Relaxed structures: I41/amd YSi2(001) on Pnma CaSnO3(010)

2 cells of YSi2(001) on 1 of CaSnO3(010), with [110] along [001]; the film is strained by +1.7% and −1.4% in the plane and +0.0% along its normal. The learned potential PET-MAD placed the film on the substrate, for up to three pairs of terminations. DFT then relaxed up to 6 Å on each side of the interface, with the rest of the substrate held and the rest of the film rigid, and the same atoms of each slab alone.

The interface (10 Ca, 30 O, 16 Si, 10 Sn and 8 Y atoms), relaxed in r2SCAN+rVV10:
74
Lattice="5.5101 0 0 0 5.6828 0 0 0 46.08" pbc="T T F"
O 3.226 2.615 6.685
O 5.038 5.455 6.686
Ca 2.883 0.353 6.874
Ca 5.385 3.196 6.875
O 1.038 1.751 8.251
O 1.718 4.591 8.251
Sn 0.018 0.011 8.643
Sn 2.738 2.852 8.642
O 3.804 1.102 9.063
O 4.463 3.944 9.063
O 0.571 0.222 10.617
Ca 5.439 2.531 10.63
O 2.184 3.063 10.617
Ca 2.826 5.372 10.631
O 3.842 1.141 12.16
O 4.423 3.982 12.16
Sn 0 0 12.585
Sn 2.755 2.841 12.585
O 1.087 1.7 13.01
O 1.668 4.542 13.01
Ca 2.678 0.306 14.556
O 3.325 2.624 14.556
Ca 0.077 3.147 14.556
O 4.94 5.465 14.556
O 1.087 1.7 16.102
O 1.668 4.542 16.102
Sn 0 0 16.528
Sn 2.755 2.841 16.528
O 3.842 1.141 16.953
O 4.423 3.982 16.953
O 0.57 0.218 18.499
Ca 5.433 2.535 18.499
O 2.185 3.059 18.499
Ca 2.832 5.377 18.499
O 3.806 1.12 20.087
O 4.407 3.976 20.064
Sn 5.499 0.012 20.491
Sn 2.731 2.841 20.469
O 1.038 1.74 20.76
O 1.649 4.537 20.867
Ca 5.483 3.186 22.247
Ca 2.724 0.293 22.302
O 3.298 2.609 22.476
O 4.953 5.402 22.495
O 0.949 1.69 23.547
O 1.858 4.602 23.971
Sn 2.486 2.638 24.408
Sn 0.037 0.183 24.597
O 3.463 0.813 24.631
O 3.871 3.959 25.318
Si 2.679 5.191 25.424
Si 1.009 2.825 26.607
Y 3.874 2.976 27.62
Y 1.087 0.038 27.716
Si 3.854 0.096 28.528
Si 1.15 2.903 28.876
Si 5.181 4.359 29.937
Si 2.546 1.411 29.968
Y 2.495 4.304 31.145
Y 5.251 1.467 31.151
Si 2.49 1.47 32.289
Si 5.245 4.312 32.289
Si 1.113 0.05 33.541
Si 3.868 2.891 33.541
Y 3.868 0.047 34.659
Y 1.113 2.888 34.659
Si 1.113 0.044 35.85
Si 3.868 2.886 35.85
Si 5.252 1.471 37.095
Si 2.497 4.313 37.095
Y 2.492 1.472 38.289
Y 5.247 4.314 38.289
Si 5.244 1.473 39.383
Si 2.489 4.314 39.383

The strained slab of I41/amd YSi2(001) alone (16 Si and 8 Y atoms), relaxed in r2SCAN+rVV10:
24
Lattice="5.5101 0 0 0 5.6828 0 0 0 26.88" pbc="T T F"
Si 0.949 2.732 7.014
Si 3.704 5.573 7.014
Y 3.705 2.732 8.146
Y 0.949 5.573 8.146
Si 0.95 2.732 9.283
Si 3.705 5.573 9.283
Si 2.327 1.31 10.511
Si 5.082 4.151 10.511
Y 5.082 1.311 11.695
Y 2.327 4.152 11.695
Si 2.327 1.311 12.81
Si 5.082 4.152 12.81
Si 3.704 2.731 14.062
Si 0.949 5.573 14.062
Y 0.949 2.729 15.18
Y 3.704 5.57 15.18
Si 3.704 2.726 16.371
Si 0.949 5.568 16.371
Si 5.088 1.312 17.616
Si 2.333 4.153 17.616
Y 2.328 1.313 18.81
Y 5.083 4.154 18.81
Si 5.08 1.313 19.904
Si 2.325 4.155 19.904

The interface (10 Ca, 30 O, 16 Si, 10 Sn and 8 Y atoms), relaxed in r2SCAN+rVV10:
74
Lattice="5.5101 0 0 0 5.6828 0 0 0 48" pbc="T T F"
O 3.768 1.106 7.394
O 4.495 3.949 7.393
Sn 5.419 0.029 7.805
Sn 2.847 2.871 7.804
O 1.173 1.613 8.143
O 1.582 4.454 8.144
Ca 2.654 0.288 9.676
Ca 0.101 3.129 9.676
O 3.332 2.624 9.758
O 4.933 5.465 9.759
O 1.091 1.69 11.262
O 1.663 4.531 11.263
Sn 2.755 2.835 11.717
Sn 0 5.676 11.717
O 3.842 1.141 12.14
O 4.423 3.982 12.14
O 0.57 0.218 13.686
Ca 5.433 2.535 13.686
O 2.185 3.059 13.686
Ca 2.832 5.377 13.686
O 3.842 1.141 15.232
O 4.423 3.982 15.232
Sn 0 0 15.658
Sn 2.755 2.841 15.658
O 1.087 1.7 16.083
O 1.668 4.542 16.083
Ca 2.678 0.306 17.629
O 3.325 2.624 17.629
Ca 0.077 3.147 17.629
O 4.94 5.465 17.629
O 1.087 1.7 19.175
O 1.668 4.542 19.175
Sn 0 0 19.6
Sn 2.755 2.841 19.6
O 3.842 1.141 20.026
O 4.423 3.982 20.026
Ca 5.427 2.528 21.53
Ca 2.835 5.369 21.529
O 0.579 0.219 21.587
O 2.172 3.06 21.587
O 3.812 1.082 23.158
O 4.446 3.924 23.158
Sn 2.74 2.814 23.54
Sn 0.008 5.656 23.539
O 1.105 1.643 24.045
O 1.642 4.484 24.045
Ca 2.718 0.281 25.453
O 3.287 2.603 25.541
Ca 0.029 3.123 25.456
O 4.969 5.448 25.54
Si 2.856 2.839 27.297
Si 5.369 5.67 27.304
Y 5.503 2.774 28.888
Y 2.689 5.632 28.879
Si 2.734 2.794 29.858
Si 5.453 5.619 29.865
Si 4.098 1.377 31.149
Si 1.346 4.216 31.15
Y 1.339 1.383 32.342
Y 4.093 4.224 32.339
Si 4.094 1.384 33.503
Si 1.339 4.226 33.503
Si 5.472 2.805 34.755
Si 2.717 5.647 34.755
Y 2.716 2.803 35.873
Y 5.471 5.644 35.873
Si 5.472 2.8 37.064
Si 2.717 5.641 37.064
Si 1.345 1.386 38.309
Si 4.1 4.227 38.309
Y 4.096 1.386 39.503
Y 1.341 4.228 39.503
Si 1.338 1.387 40.597
Si 4.093 4.229 40.597

The slab of Pnma CaSnO3(010) alone (10 Ca, 30 O and 10 Sn atoms), relaxed in r2SCAN+rVV10:
50
Lattice="5.5101 0 0 0 5.6828 0 0 0 32" pbc="T T F"
O 3.768 1.106 6.947
O 4.495 3.949 6.946
Sn 5.419 0.029 7.358
Sn 2.847 2.871 7.358
O 1.173 1.613 7.696
O 1.582 4.454 7.697
Ca 2.654 0.288 9.229
Ca 0.101 3.129 9.229
O 3.332 2.624 9.312
O 4.933 5.465 9.312
O 1.091 1.69 10.816
O 1.663 4.531 10.817
Sn 2.755 2.835 11.27
Sn 0 5.676 11.271
O 3.842 1.141 11.694
O 4.423 3.982 11.694
O 0.57 0.218 13.24
Ca 5.433 2.535 13.24
O 2.185 3.059 13.24
Ca 2.832 5.377 13.24
O 3.842 1.141 14.786
O 4.423 3.982 14.786
Sn 0 0 15.211
Sn 2.755 2.841 15.211
O 1.087 1.7 15.636
O 1.668 4.542 15.636
Ca 2.678 0.306 17.182
O 3.325 2.624 17.182
Ca 0.077 3.147 17.182
O 4.94 5.465 17.182
O 1.087 1.7 18.728
O 1.668 4.542 18.728
Sn 0 0 19.154
Sn 2.755 2.841 19.154
O 3.842 1.141 19.579
O 4.423 3.982 19.579
O 0.569 0.223 21.119
Ca 5.437 2.53 21.109
O 2.185 3.064 21.119
Ca 2.828 5.371 21.109
O 3.805 1.107 22.673
O 4.459 3.948 22.672
Sn 0.017 0.014 23.098
Sn 2.737 2.855 23.098
O 1.037 1.752 23.486
O 1.716 4.593 23.487
Ca 2.883 0.36 24.854
Ca 5.381 3.201 24.854
O 3.233 2.609 25.048
O 5.031 5.451 25.048
